Relaxed point defects in Al2HfO5 (Cmcm)

Each is one defect in a periodic cell, named by the atoms that it adds and removes. Nearby atoms may have rearranged, and its site needn't be the most stable one. Unless it was free, the lattice is the bulk crystal's, which may come from another functional.

Mn in place of one Al atom (Al19Hf10MnO50, charge +2, atomic moments summing to 2 μB), loosely relaxed in r2SCAN:
80
Lattice="0 -9.5151 0 0 0 10.2164 -9.086 -4.7576 0" pbc="T T T"
Al -7.3 -8.239 0.44
Al -1.786 -3.481 0.445
Al -3.748 -8.222 0.534
Mn 0 -8.249 0.473
Al -5.34 -3.464 0.533
O -7.36 -12.487 0.576
O -5.539 -7.717 0.639
O -1.725 -7.734 0.581
O -3.549 -2.96 0.639
O -9.085 -7.678 0.683
O -7.318 -9.925 1.103
O -1.77 -5.169 1.105
O -9.078 -5.133 1.122
O -3.586 -9.907 1.164
O -5.502 -5.148 1.163
O -5.474 -12.116 2.327
O -3.612 -7.358 2.327
Hf -7.273 -11.274 2.531
O 0.001 -7.414 2.504
Hf -1.812 -6.518 2.533
Hf -3.644 -11.296 2.562
Hf -5.44 -6.538 2.561
Hf -0.003 -1.836 2.623
O -7.262 -7.379 2.665
O -1.826 -2.626 2.659
O -7.244 -9.889 3.925
O -1.841 -5.131 3.925
O -3.662 -9.89 3.97
O -5.423 -5.132 3.967
O -0.002 -0.381 3.958
O -7.258 -12.445 4.448
O -1.828 -7.687 4.449
O -5.385 -7.692 4.465
O -3.7 -2.934 4.465
O -0.001 -2.94 4.484
Al -7.239 -8.186 4.585
Al 0 -8.219 4.612
Al -1.847 -3.429 4.585
Al -3.617 -8.243 4.712
Al -5.469 -3.485 4.711
Al -7.248 -10.784 5.551
Al -3.659 -10.816 5.593
Al -5.426 -6.058 5.59
Al -1.838 -6.026 5.552
Al -0.001 -1.299 5.613
O -7.245 -6.564 5.736
O -1.842 -1.806 5.738
O -5.471 -11.336 5.795
O -3.615 -6.578 5.796
O 0 -6.56 5.754
O -7.249 -9.116 6.227
O -1.838 -4.358 6.228
O -3.622 -9.15 6.312
O 0 -9.118 6.281
O -5.467 -4.392 6.31
Hf -9.084 -12.418 7.611
Hf -7.267 -7.717 7.626
Hf -1.825 -2.96 7.628
Hf -3.639 -7.74 7.707
O -5.446 -6.892 7.739
Hf -5.444 -2.985 7.707
O -3.641 -2.132 7.741
O -0.002 -2.088 7.659
O -7.262 -11.634 7.769
O -1.822 -6.873 7.765
O -7.311 -9.12 9.022
O -1.777 -4.362 9.025
O -3.67 -9.133 9.105
O -0.002 -9.114 9.095
O -5.411 -4.374 9.103
O -7.299 -6.556 9.559
O -0.003 -6.586 9.567
O -1.785 -1.799 9.564
O -5.456 -11.354 9.655
Al -7.256 -10.805 9.651
Al -3.606 -10.83 9.728
O -3.632 -6.6 9.652
Al -5.478 -6.07 9.725
Al -1.834 -6.047 9.652
Al 0.001 -1.37 9.663

Mn in place of one Al atom (Al19Hf10MnO50, atomic moments summing to 3.8 μB), loosely relaxed in r2SCAN:
80
Lattice="0 -9.5151 0 0 0 10.2164 -9.086 -4.7576 0" pbc="T T T"
Mn 0 -8.196 0.441
Al -7.271 -8.223 0.482
Al -3.675 -8.222 0.482
Al -5.412 -3.464 0.484
Al -1.814 -3.466 0.482
O -5.464 -7.71 0.647
O -3.622 -2.952 0.647
O 0 -2.956 0.63
O -7.198 -12.436 0.655
O -1.888 -7.679 0.655
O -7.276 -9.908 1.146
O -1.81 -5.152 1.145
O 0.001 -0.42 1.107
O -3.637 -9.902 1.156
O -5.449 -5.144 1.158
Hf -0.001 -1.804 2.549
O -5.438 -12.142 2.586
Hf -7.254 -11.295 2.566
Hf -3.632 -11.294 2.565
O -7.267 -7.389 2.557
O -3.649 -7.385 2.59
Hf -5.455 -6.537 2.566
Hf -1.832 -6.539 2.565
O -1.819 -2.632 2.557
O 0 -7.326 2.767
O -7.237 -9.888 3.947
O -1.849 -5.13 3.946
O 0 -0.379 3.911
O -3.638 -9.898 3.965
O -5.448 -5.14 3.966
O -7.238 -12.453 4.495
O -5.455 -7.696 4.487
O -1.848 -7.696 4.495
O -3.632 -2.938 4.486
O 0 -2.949 4.454
Al -7.267 -8.207 4.619
Al -3.643 -8.207 4.625
Al 0 -8.178 4.556
Al -5.444 -3.45 4.627
Al -1.82 -3.449 4.618
Al -7.263 -10.813 5.578
Al -3.631 -10.811 5.61
Al -5.455 -6.053 5.611
Al -1.823 -6.055 5.576
Al 0 -1.288 5.566
O -7.278 -6.563 5.74
O -0.001 -6.551 5.742
O -1.808 -1.805 5.739
O -5.448 -11.311 5.77
O -3.638 -6.553 5.77
O 0 -9.112 6.189
O -7.274 -9.132 6.255
O -3.636 -9.123 6.268
O -5.45 -4.365 6.27
O -1.813 -4.374 6.254
Hf 0.001 -7.752 7.613
O -5.461 -6.885 7.649
O -7.273 -11.653 7.708
Hf -7.27 -7.74 7.654
Hf -3.637 -7.72 7.663
O -1.813 -6.896 7.712
Hf -5.448 -2.962 7.665
Hf -1.816 -2.983 7.654
O 0 -2.158 7.655
O -3.624 -2.127 7.651
O 0 -9.225 8.907
O -7.267 -9.137 9.057
O -3.643 -9.127 9.064
O -5.444 -4.369 9.066
O -1.82 -4.379 9.057
O -5.423 -11.318 9.573
O -7.266 -6.58 9.573
O -3.664 -6.561 9.572
O 0 -6.577 9.582
O -1.82 -1.823 9.573
Al -7.236 -10.822 9.716
Al -3.621 -10.813 9.73
Al -5.465 -6.055 9.731
Al -1.852 -6.065 9.714
Al 0 -1.334 9.684

Mn in place of one Al atom (Al19Hf10MnO50, charge -2, atomic moments summing to 4.1 μB), loosely relaxed in r2SCAN:
80
Lattice="0 -9.5151 0 0 0 10.2164 -9.086 -4.7576 0" pbc="T T T"
Al -3.652 -8.22 0.366
Al -5.435 -3.463 0.368
Al -7.264 -8.178 0.539
Al -1.822 -3.419 0.54
O -9.085 -7.761 0.639
O -5.398 -7.665 0.589
O -3.689 -2.908 0.588
Mn -9.085 -12.847 0.67
O -7.107 -12.359 0.679
O -1.98 -7.601 0.68
O -3.677 -9.887 1.073
O -5.41 -5.13 1.075
O -7.167 -9.845 1.201
O -1.921 -5.087 1.2
O -0.003 -0.503 1.243
O -7.239 -7.375 2.439
O -1.848 -2.615 2.431
Hf -3.665 -11.283 2.496
Hf -5.422 -6.525 2.498
Hf -7.383 -11.321 2.58
Hf -1.702 -6.563 2.581
Hf 0 -1.852 2.607
O -5.468 -12.086 2.715
O -3.617 -7.325 2.718
O 0.001 -7.552 3.007
O -3.604 -9.875 3.881
O -5.479 -5.119 3.883
O -7.299 -9.923 3.997
O -1.787 -5.165 3.997
O -0.002 -0.481 4.029
O -5.504 -7.709 4.417
O -3.58 -2.95 4.414
Al -3.658 -8.166 4.542
Al -5.427 -3.41 4.542
O -0.002 -3.015 4.517
O -7.219 -12.491 4.576
O -1.865 -7.734 4.576
Al -7.261 -8.268 4.684
Al 0.001 -8.255 4.681
Al -1.826 -3.512 4.688
Al -3.606 -10.775 5.49
Al -5.48 -6.018 5.494
Al -7.273 -10.885 5.635
Al -1.814 -6.128 5.635
O -5.359 -11.308 5.724
O -3.726 -6.55 5.725
Al 0 -1.342 5.672
O -7.235 -6.584 5.755
O 0 -6.571 5.761
O -1.852 -1.826 5.756
O -3.698 -9.12 6.196
O -5.387 -4.363 6.198
O -7.212 -9.165 6.306
O 0 -9.16 6.285
O -1.876 -4.408 6.307
O -7.248 -11.709 7.478
O -1.837 -6.953 7.475
O -0.001 -2.201 7.503
Hf -3.654 -7.709 7.585
Hf -5.431 -2.953 7.587
Hf -7.27 -7.746 7.686
Hf 0.001 -7.748 7.701
Hf -1.818 -2.989 7.689
O -5.478 -6.888 7.776
O -3.608 -2.131 7.78
O -0.001 -9.211 8.984
O -3.608 -9.124 8.983
O -5.478 -4.366 8.984
O -7.235 -9.104 9.099
O -1.85 -4.347 9.1
O -0.001 -6.404 9.395
O -5.479 -11.285 9.461
O -3.608 -6.527 9.46
Al -3.644 -10.822 9.632
O -7.298 -6.562 9.593
Al -5.442 -6.064 9.633
O -1.788 -1.804 9.594
Al -7.27 -10.759 9.826
Al -1.817 -6.002 9.827
Al -0.001 -1.262 9.834

Mn in place of one Al atom (Al19Hf10MnO50, charge -4), loosely relaxed in r2SCAN:
80
Lattice="0 -9.5151 0 0 0 10.2164 -9.086 -4.7576 0" pbc="T T T"
Al -3.727 -8.267 0.302
Al -5.406 -3.485 0.348
Al -7.277 -8.27 0.359
Al -1.783 -3.455 0.533
O -7.089 -12.438 0.599
O -3.663 -2.955 0.599
O -9.017 -7.725 0.716
O -2.061 -7.657 0.653
Mn -0.019 -7.986 0.828
O -5.486 -7.755 0.758
O -7.219 -9.9 1.104
O -3.715 -9.913 1.08
O -5.441 -5.154 1.096
O -1.872 -5.137 1.151
O -9.03 -5.169 1.317
Hf -7.352 -11.38 2.431
O -1.853 -2.624 2.407
Hf -3.657 -11.286 2.492
Hf -1.759 -6.618 2.483
Hf -5.444 -6.557 2.565
O -5.458 -12.099 2.729
Hf -0.02 -1.817 2.652
O -7.273 -7.347 2.769
O -3.627 -7.317 2.789
O -0.006 -7.493 2.897
O -7.342 -9.91 3.863
O -3.576 -9.872 3.878
O -5.458 -5.1 3.909
O -1.801 -5.174 3.955
O -0.075 -0.441 4.071
O -3.588 -2.927 4.432
O -7.26 -12.465 4.536
Al -7.279 -8.191 4.547
O -5.452 -7.725 4.459
Al -5.447 -3.384 4.531
O -0.093 -3.015 4.503
Al -3.631 -8.139 4.57
O -1.813 -7.742 4.562
Al -0.013 -8.233 4.677
Al -1.843 -3.527 4.685
Al -7.309 -10.806 5.466
Al -3.61 -10.765 5.495
O -7.293 -6.568 5.613
Al -1.831 -6.107 5.582
Al -5.471 -5.978 5.574
O -5.421 -11.252 5.723
O -3.633 -6.534 5.688
Al -9.082 -6.095 5.729
O -0.006 -6.557 5.815
O -1.867 -1.811 5.8
O -7.234 -9.154 6.172
O -3.676 -9.119 6.184
O -5.405 -4.239 6.16
O -9.081 -13.879 6.335
O -1.856 -4.411 6.3
O -5.502 -6.506 7.311
O -9.027 -6.932 7.508
Hf -7.031 -7.812 7.601
Hf -3.908 -7.758 7.607
Hf -5.446 -2.896 7.608
Hf -1.738 -2.982 7.691
O -7.298 -11.701 7.809
Hf -0.076 -7.746 7.799
O -1.902 -6.927 7.807
O -3.575 -2.172 7.801
O -7.492 -9.166 9.017
O -3.416 -9.179 8.991
O -5.448 -4.367 8.974
O -0.002 -9.138 9.146
O -1.84 -4.368 9.095
O -5.415 -11.269 9.494
O -3.767 -6.574 9.506
Al -3.593 -10.841 9.622
O -7.273 -6.579 9.557
O -0.049 -6.486 9.612
O -1.727 -1.839 9.638
Al -7.299 -10.851 9.67
Al -5.5 -6.064 9.668
Al -1.883 -6.103 9.689
Al -9.045 -5.977 9.907

Mn in place of one Al atom (Al19Hf10MnO50, charge -3, atomic moments summing to 4.7 μB), loosely relaxed in r2SCAN:
80
Lattice="0 -9.5151 0 0 0 10.2164 -9.086 -4.7576 0" pbc="T T T"
Al -3.631 -8.205 0.376
Al -5.455 -3.444 0.383
Al -1.836 -3.422 0.546
Al -7.249 -8.174 0.551
O -5.376 -7.647 0.575
O -0.002 -3.03 0.626
O -3.704 -2.892 0.576
O -7.12 -12.343 0.678
Mn 0.001 -8.11 0.694
O -1.969 -7.587 0.674
O -3.674 -9.878 1.067
O -5.408 -5.118 1.071
O -7.078 -9.832 1.187
O -2.006 -5.079 1.179
O -0.015 -0.54 1.245
O -7.226 -7.371 2.407
O -1.861 -2.626 2.425
Hf -3.691 -11.28 2.491
Hf -5.395 -6.52 2.494
Hf -7.509 -11.256 2.577
Hf -1.574 -6.504 2.572
Hf -0.001 -1.893 2.607
O -5.47 -12.074 2.724
O -3.614 -7.308 2.733
O -9.084 -12.512 2.935
O -3.593 -9.864 3.873
O -5.495 -5.108 3.878
O -7.233 -9.918 4.041
O -9.083 -5.298 4.045
O -1.853 -5.163 4.035
O -5.504 -7.694 4.421
O -3.586 -2.936 4.42
Al -3.632 -8.14 4.503
O -9.084 -7.801 4.54
Al -5.452 -3.385 4.506
O -7.244 -12.484 4.592
O -1.839 -7.727 4.591
Al -7.246 -8.277 4.717
Al 0 -8.292 4.654
Al -1.842 -3.518 4.702
Al -3.609 -10.767 5.473
Al -5.478 -6.011 5.478
Al -7.27 -10.889 5.645
Al -1.816 -6.129 5.639
O -5.354 -11.302 5.732
O -3.73 -6.546 5.729
Al -0.001 -1.361 5.681
O -7.232 -6.589 5.768
O -0.001 -6.553 5.765
O -1.857 -1.83 5.764
O -3.692 -9.116 6.183
O -5.393 -4.359 6.187
O -7.206 -9.165 6.339
O -0.001 -9.167 6.277
O -1.883 -4.406 6.33
O -7.249 -11.725 7.457
O -1.836 -6.965 7.462
O -0.001 -2.195 7.502
Hf -3.656 -7.708 7.577
Hf -5.43 -2.951 7.581
Hf -7.264 -7.737 7.704
Hf 0 -7.749 7.7
Hf -1.823 -2.982 7.698
O -5.477 -6.882 7.786
O -3.609 -2.127 7.794
O -9.084 -13.98 8.983
O -3.601 -9.119 8.982
O -5.487 -4.36 8.988
O -7.247 -9.103 9.102
O -1.837 -4.347 9.095
O -5.486 -11.277 9.442
O -9.085 -11.158 9.369
O -3.601 -6.518 9.436
Al -3.654 -10.816 9.636
O -7.298 -6.56 9.601
Al -5.43 -6.056 9.64
O -1.789 -1.804 9.596
Al -7.267 -10.755 9.843
Al -1.819 -6 9.835
Al -0.003 -1.273 9.838

Mn in place of one Al atom (Al19Hf10MnO50, charge -1, atomic moments summing to 4.7 μB), loosely relaxed in r2SCAN:
80
Lattice="0 -9.5151 0 0 0 10.2164 -9.086 -4.7576 0" pbc="T T T"
Al -3.67 -8.221 0.408
Al -5.42 -3.465 0.406
Al -7.241 -8.199 0.521
Mn -0.001 -8.221 0.549
Al -1.844 -3.438 0.527
O -9.082 -7.791 0.568
O -7.097 -12.349 0.696
O -5.396 -7.682 0.669
O -1.99 -7.591 0.695
O -3.695 -2.924 0.663
O -9.077 -5.335 1.087
O -7.254 -9.881 1.189
O -3.678 -9.878 1.153
O -5.412 -5.12 1.155
O -1.829 -5.124 1.188
O -1.835 -2.645 2.43
O -7.252 -7.406 2.455
Hf -0.003 -1.862 2.5
Hf -7.242 -11.296 2.597
Hf -3.618 -11.281 2.577
Hf -5.463 -6.523 2.58
Hf -1.846 -6.536 2.596
O -5.415 -12.105 2.774
O -3.67 -7.348 2.771
O -0.001 -7.313 2.766
O -0.002 -0.388 3.853
O -7.252 -9.897 3.988
O -3.59 -9.896 3.969
O -5.494 -5.139 3.97
O -1.835 -5.138 3.989
O -0.004 -2.977 4.425
O -7.256 -12.473 4.507
O -5.521 -7.699 4.509
O -1.831 -7.715 4.505
O -3.56 -2.941 4.506
Al -3.652 -8.184 4.595
Al -0.001 -8.175 4.558
Al -5.433 -3.427 4.595
Al -7.292 -8.242 4.683
Al -1.794 -3.488 4.694
Al -0.002 -1.248 5.469
Al -7.275 -10.855 5.63
Al -3.6 -10.822 5.627
Al -5.484 -6.065 5.628
Al -1.812 -6.098 5.629
O -5.428 -11.311 5.723
O -3.655 -6.553 5.726
O -0.002 -6.555 5.725
O -7.349 -6.571 5.766
O -1.739 -1.814 5.772
O -3.65 -9.122 6.244
O 0 -9.118 6.17
O -5.434 -4.365 6.245
O -7.305 -9.152 6.298
O -1.783 -4.396 6.304
O -5.472 -6.878 7.533
O -3.615 -2.118 7.541
O -7.26 -11.68 7.55
Hf -0.001 -7.762 7.642
Hf -3.647 -7.709 7.615
O -1.826 -6.921 7.561
Hf -5.438 -2.951 7.615
Hf -7.259 -7.75 7.687
Hf -1.829 -2.99 7.693
O 0.001 -2.235 7.873
O 0 -9.245 8.89
O -3.636 -9.128 9.03
O -5.456 -4.371 9.028
O -7.151 -9.125 9.091
O -1.934 -4.366 9.094
O -5.423 -11.302 9.476
O -9.084 -11.205 9.451
O -3.669 -6.544 9.478
O -7.202 -6.585 9.592
O -1.882 -1.826 9.596
Al -3.648 -10.795 9.746
Al -9.084 -6.127 9.652
Al -5.44 -6.035 9.748
Al -7.259 -10.79 9.771
Al -1.828 -6.034 9.768

Mn in place of one Al atom (Al19Hf10MnO50, charge +1, atomic moments summing to 2.9 μB), loosely relaxed in r2SCAN:
80
Lattice="0 -9.5151 0 0 0 10.2164 -9.086 -4.7576 0" pbc="T T T"
Al -7.291 -8.237 0.423
Al -1.795 -3.479 0.426
Al -3.702 -8.215 0.519
Mn 0 -8.157 0.53
Al -5.384 -3.458 0.518
O -7.239 -12.486 0.575
O -5.525 -7.707 0.645
O -1.847 -7.728 0.577
O -3.562 -2.95 0.645
O 0.001 -2.931 0.683
O -7.267 -9.911 1.102
O -1.82 -5.153 1.104
O -3.609 -9.903 1.171
O -9.085 -5.135 1.18
O -5.478 -5.146 1.171
O -5.451 -12.134 2.423
O -3.636 -7.376 2.423
O 0 -7.36 2.366
Hf -7.253 -11.287 2.505
Hf -1.834 -6.53 2.506
Hf -3.631 -11.296 2.571
Hf -5.455 -6.538 2.571
Hf -0.001 -1.795 2.628
O -7.27 -7.372 2.684
O -1.817 -2.617 2.68
O -7.27 -9.892 3.905
O -1.815 -5.135 3.907
O -3.657 -9.9 3.975
O -5.429 -5.143 3.975
O -0.001 -0.378 4
O -7.301 -12.452 4.427
O -1.785 -7.695 4.427
O -5.392 -7.702 4.478
O -3.693 -2.944 4.478
O 0 -2.949 4.495
Al -7.249 -8.184 4.572
Al -1.837 -3.427 4.574
Al -3.611 -8.237 4.676
Al 0 -8.247 4.707
Al -5.476 -3.48 4.675
Al -7.272 -10.783 5.523
Al -1.814 -6.026 5.525
Al -3.658 -10.83 5.616
Al -5.427 -6.073 5.616
Al -0.001 -1.33 5.646
O -7.246 -6.565 5.722
O -1.841 -1.808 5.723
O -5.504 -11.338 5.766
O -3.582 -6.58 5.767
O 0 -6.573 5.785
O -7.261 -9.126 6.218
O -1.825 -4.369 6.218
O -3.609 -9.142 6.293
O -0.001 -9.137 6.328
O -5.479 -4.384 6.292
Hf -7.267 -7.727 7.613
O -5.449 -6.894 7.631
Hf -1.819 -2.969 7.614
O -3.637 -2.136 7.632
O 0 -2.119 7.564
Hf -3.639 -7.74 7.694
Hf 0 -7.692 7.678
Hf -5.446 -2.983 7.694
O -7.267 -11.65 7.811
O -1.818 -6.892 7.809
O -7.298 -9.133 9.019
O -1.789 -4.375 9.021
O -3.672 -9.133 9.086
O -0.001 -9.106 9.123
O -5.413 -4.376 9.085
O -7.303 -6.563 9.544
O -1.783 -1.805 9.545
O -5.403 -11.335 9.611
O -3.684 -6.577 9.611
O -0.001 -6.56 9.623
Al -7.222 -10.829 9.667
Al -1.865 -6.07 9.668
Al -3.605 -10.812 9.751
Al -5.482 -6.054 9.751
Al 0 -1.304 9.767

Mn in place of one Al atom (Al19Hf10MnO50, charge +3, atomic moments summing to 1.1 μB), loosely relaxed in r2SCAN:
80
Lattice="0 -9.5151 0 0 0 10.2164 -9.086 -4.7576 0" pbc="T T T"
Al -7.308 -8.239 0.432
Al -1.777 -3.48 0.444
Mn -0.002 -8.284 0.479
Al -3.78 -8.234 0.539
Al -5.308 -3.474 0.533
O -7.404 -12.581 0.586
O -1.683 -7.836 0.595
O -5.552 -7.719 0.638
O -3.537 -2.962 0.638
O -9.083 -7.678 0.691
O -7.322 -9.941 1.074
O -1.769 -5.187 1.079
O -9.075 -5.142 1.125
O -3.588 -9.912 1.162
O -5.506 -5.152 1.159
O -5.485 -12.109 2.295
O -3.603 -7.355 2.3
O -0.001 -7.398 2.426
Hf -7.277 -11.257 2.53
Hf -1.81 -6.502 2.536
Hf -3.646 -11.299 2.566
Hf -5.441 -6.541 2.563
Hf -0.002 -1.843 2.644
O -7.258 -7.379 2.689
O -1.829 -2.631 2.674
O -7.248 -9.879 3.918
O -1.837 -5.122 3.926
O -3.668 -9.883 3.964
O -5.415 -5.125 3.959
O -0.005 -0.375 3.966
O -7.275 -12.435 4.44
O -1.811 -7.677 4.445
O -5.369 -7.684 4.461
O -3.714 -2.926 4.462
O -0.002 -2.933 4.499
Al -7.231 -8.172 4.581
Al 0.001 -8.228 4.648
Al -1.855 -3.415 4.584
Al -3.605 -8.241 4.715
Al -5.482 -3.484 4.714
Al -7.249 -10.769 5.542
Al -3.673 -10.809 5.58
Al -5.414 -6.051 5.574
Al -1.836 -6.014 5.552
Al -0.001 -1.3 5.621
O -7.232 -6.557 5.736
O -1.855 -1.8 5.739
O -9.084 -11.31 5.776
O -5.483 -11.338 5.8
O -3.605 -6.579 5.802
O -7.235 -9.106 6.222
O -1.85 -4.348 6.227
O -3.618 -9.151 6.312
O 0 -9.119 6.297
O -5.47 -4.395 6.309
Hf -7.257 -7.696 7.612
Hf 0 -7.651 7.613
Hf -1.829 -2.937 7.618
Hf -3.63 -7.745 7.706
Hf -5.453 -2.993 7.706
O 0 -2.075 7.659
O -7.265 -11.629 7.803
O -5.428 -6.891 7.778
O -1.821 -6.861 7.793
O -3.656 -2.13 7.777
O -7.324 -9.099 9.009
O -1.765 -4.338 9.016
O -3.684 -9.141 9.11
O -0.004 -9.118 9.107
O -5.389 -4.38 9.107
Al -7.26 -10.773 9.608
O -0.007 -6.598 9.584
O -7.303 -6.549 9.554
Al -9.084 -6.146 9.647
Al -1.833 -6.012 9.609
O -1.78 -1.791 9.563
O -5.484 -11.373 9.677
Al -3.604 -10.841 9.726
O -3.603 -6.623 9.679
Al -5.48 -6.08 9.718

Cu in place of one Al atom (Al19CuHf10O50, charge -2), loosely relaxed in r2SCAN:
80
Lattice="0 -9.5151 0 0 0 10.2164 -9.086 -4.7576 0" pbc="T T T"
Al -3.651 -8.227 0.373
Al -5.435 -3.471 0.371
Al -7.265 -8.187 0.53
Al -1.821 -3.427 0.534
O -9.085 -7.759 0.577
O -5.391 -7.683 0.623
O -3.697 -2.925 0.624
O -7.089 -12.335 0.69
O -1.996 -7.577 0.694
Cu -9.083 -12.875 0.801
O -3.685 -9.888 1.11
O -5.404 -5.133 1.107
O -7.281 -9.87 1.204
O -1.803 -5.111 1.208
O 0.001 -0.514 1.171
O -7.253 -7.386 2.415
O -1.834 -2.625 2.406
Hf -3.629 -11.282 2.538
Hf -5.455 -6.525 2.536
Hf -0.002 -1.818 2.545
Hf -7.268 -11.331 2.58
Hf -1.82 -6.572 2.583
O -5.418 -12.109 2.773
O -3.669 -7.352 2.772
O -0.001 -7.291 2.938
O -3.596 -9.896 3.931
O -5.488 -5.138 3.928
O 0 -0.416 3.947
O -7.235 -9.919 3.989
O -1.853 -5.16 3.992
O -7.229 -12.493 4.534
O -5.527 -7.71 4.465
O -1.858 -7.735 4.535
O -3.558 -2.952 4.465
O -0.001 -3.003 4.468
Al -3.667 -8.185 4.574
Al 0 -8.191 4.622
Al -5.42 -3.427 4.573
Al -7.283 -8.269 4.693
Al -1.803 -3.511 4.7
Al -7.273 -10.881 5.632
Al -3.598 -10.811 5.575
Al -5.487 -6.052 5.571
Al -1.815 -6.124 5.635
Al 0 -1.286 5.602
O -5.39 -11.319 5.719
O -3.698 -6.561 5.721
O -0.001 -6.554 5.729
O -7.291 -6.578 5.754
O -1.794 -1.821 5.756
O -9.085 -13.877 6.215
O -3.687 -9.128 6.222
O -5.401 -4.371 6.221
O -7.26 -9.166 6.306
O -1.827 -4.409 6.31
O -7.251 -11.705 7.491
O -1.835 -6.949 7.487
Hf -3.649 -7.708 7.597
O -5.479 -6.874 7.642
Hf -5.438 -2.951 7.596
O 0 -2.21 7.621
O -3.607 -2.116 7.634
Hf -7.27 -7.752 7.694
Hf 0.001 -7.765 7.713
Hf -1.816 -2.994 7.697
O -0.002 -9.267 8.878
O -3.622 -9.132 8.999
O -5.462 -4.375 8.997
O -7.18 -9.121 9.103
O -1.906 -4.361 9.108
O -0.001 -6.39 9.391
O -5.447 -11.295 9.453
O -3.637 -6.537 9.455
O -7.248 -6.575 9.586
O -1.839 -1.817 9.587
Al -3.646 -10.813 9.681
Al -5.44 -6.058 9.676
Al -7.294 -10.793 9.801
Al -1.792 -6.034 9.806
Al 0 -1.269 9.765

Cu in place of one Al atom (Al19CuHf10O50, charge +2), loosely relaxed in r2SCAN:
80
Lattice="0 -9.5151 0 0 0 10.2164 -9.086 -4.7576 0" pbc="T T T"
Al -7.3 -8.227 0.429
Al -1.797 -3.465 0.449
O -7.206 -12.448 0.526
Al -3.741 -8.247 0.515
Cu -0.007 -8.154 0.499
O -1.896 -7.687 0.533
Al -5.356 -3.49 0.512
O -5.529 -7.714 0.648
O -3.572 -2.959 0.643
O 0 -2.913 0.68
O -7.26 -9.904 1.1
O -1.835 -5.148 1.109
O -0.002 -0.399 1.123
O -3.612 -9.916 1.164
O -5.487 -5.158 1.166
O -0.005 -7.382 2.292
O -3.631 -7.391 2.444
O -5.466 -12.149 2.45
Hf -7.258 -11.281 2.496
Hf -1.839 -6.525 2.502
Hf -3.644 -11.305 2.571
Hf -5.456 -6.545 2.576
O -1.818 -2.615 2.643
Hf -0.005 -1.778 2.634
O -7.28 -7.365 2.675
O -7.293 -9.887 3.895
O -1.804 -5.132 3.9
O -3.651 -9.902 3.965
O -5.438 -5.144 3.967
O -0.011 -0.367 4.009
O -7.329 -12.443 4.415
O -1.767 -7.685 4.415
O -5.408 -7.704 4.478
O -3.683 -2.945 4.475
O -0.013 -2.939 4.481
Al -7.258 -8.181 4.566
Al -5.48 -3.475 4.648
Al -1.841 -3.43 4.575
Al -3.616 -8.234 4.652
Al -0.004 -8.246 4.728
Al -7.275 -10.773 5.511
Al -1.821 -6.018 5.517
Al -3.663 -10.83 5.604
Al -5.434 -6.074 5.609
O -5.514 -11.341 5.748
O -7.265 -6.562 5.727
O -3.58 -6.583 5.75
O -1.837 -1.806 5.735
Al -0.008 -1.32 5.651
O -0.004 -6.57 5.798
O -7.278 -9.122 6.21
O -1.823 -4.366 6.219
O -3.603 -9.143 6.275
O -5.495 -4.383 6.273
O -0.009 -9.132 6.352
Hf -7.27 -7.723 7.606
O -5.447 -6.9 7.619
Hf -1.827 -2.966 7.617
O -3.651 -2.143 7.641
O -0.006 -2.091 7.624
Hf -3.645 -7.752 7.674
Hf -0.004 -7.651 7.662
Hf -5.456 -2.995 7.675
O -7.267 -11.634 7.825
O -1.829 -6.876 7.822
O -7.328 -9.126 9.018
O -1.769 -4.367 9.03
O -3.708 -9.138 9.079
O -0.007 -9.101 9.092
O -5.394 -4.386 9.078
O -7.293 -6.564 9.536
O -1.8 -1.805 9.545
O -5.41 -11.335 9.615
O -3.691 -6.573 9.609
O -0.008 -6.548 9.633
Al -7.21 -10.812 9.656
Al -3.603 -10.819 9.745
Al -5.497 -6.06 9.75
Al -1.891 -6.053 9.662
Al -0.004 -1.322 9.708

Cu in place of one Al atom (Al19CuHf10O50, charge -4), loosely relaxed in r2SCAN:
80
Lattice="0 -9.5151 0 0 0 10.2164 -9.086 -4.7576 0" pbc="T T T"
Al -3.745 -8.256 0.297
Al -7.235 -8.272 0.41
Al -5.456 -3.468 0.357
Al -1.789 -3.451 0.523
Cu -0.278 -8.31 0.647
O -9.007 -7.809 0.632
O -3.73 -2.947 0.61
O -2.124 -7.566 0.696
O -7.081 -12.36 0.757
O -5.448 -7.788 0.826
O -3.736 -9.905 1.077
O -8.813 -5.33 1.07
O -5.428 -5.146 1.092
O -7.267 -9.879 1.23
O -1.806 -5.134 1.16
O -1.834 -2.595 2.291
Hf -3.625 -11.27 2.49
Hf -9.081 -6.573 2.495
Hf -1.822 -6.557 2.544
Hf -7.266 -11.338 2.59
Hf -5.474 -6.529 2.574
O -5.405 -12.073 2.838
O -7.275 -7.377 2.76
O -3.666 -7.268 2.851
O -0.001 -7.286 2.892
O -3.546 -9.855 3.875
O -5.48 -5.085 3.929
O -0.078 -0.375 3.879
O -7.275 -9.901 3.964
O -1.858 -5.142 3.983
O -0.106 -2.973 4.448
O -3.501 -2.9 4.448
O -7.249 -12.46 4.549
O -5.486 -7.697 4.515
O -1.841 -7.72 4.514
Al -7.3 -8.185 4.589
Al -0.031 -8.16 4.599
Al -3.65 -8.126 4.577
Al -5.405 -3.367 4.568
Al -1.81 -3.524 4.742
Al -3.562 -10.758 5.497
Al -0.013 -1.259 5.509
Al -7.311 -10.848 5.626
O -7.362 -6.55 5.648
Al -1.854 -6.111 5.632
Al -5.487 -5.978 5.598
O -5.351 -11.254 5.701
O -3.646 -6.533 5.709
O -0.061 -6.542 5.752
O -1.786 -1.793 5.853
O -7.306 -9.142 6.213
O -3.635 -9.117 6.175
O -0.035 -9.112 6.18
O -5.34 -4.246 6.175
O -1.826 -4.406 6.33
O -5.522 -6.51 7.338
O -7.292 -11.703 7.426
Hf -3.917 -7.769 7.596
Hf -5.442 -2.869 7.591
Hf -7.01 -7.859 7.656
Hf -0.052 -7.775 7.712
Hf -1.746 -2.981 7.736
O -1.892 -6.945 7.76
O -3.578 -2.134 7.804
O -9.004 -7.042 7.883
O -9.013 -14.062 8.839
O -3.411 -9.169 9.002
O -5.518 -4.329 8.98
O -7.374 -9.222 9.095
O -1.906 -4.396 9.102
O -9.083 -11.275 9.483
O -5.496 -11.268 9.46
O -3.779 -6.572 9.461
Al -3.621 -10.839 9.622
O -7.151 -6.656 9.571
Al -8.987 -6.13 9.636
Al -5.474 -6.01 9.641
Al -1.85 -6.121 9.657
O -1.791 -1.859 9.663
Al -7.329 -10.842 9.852
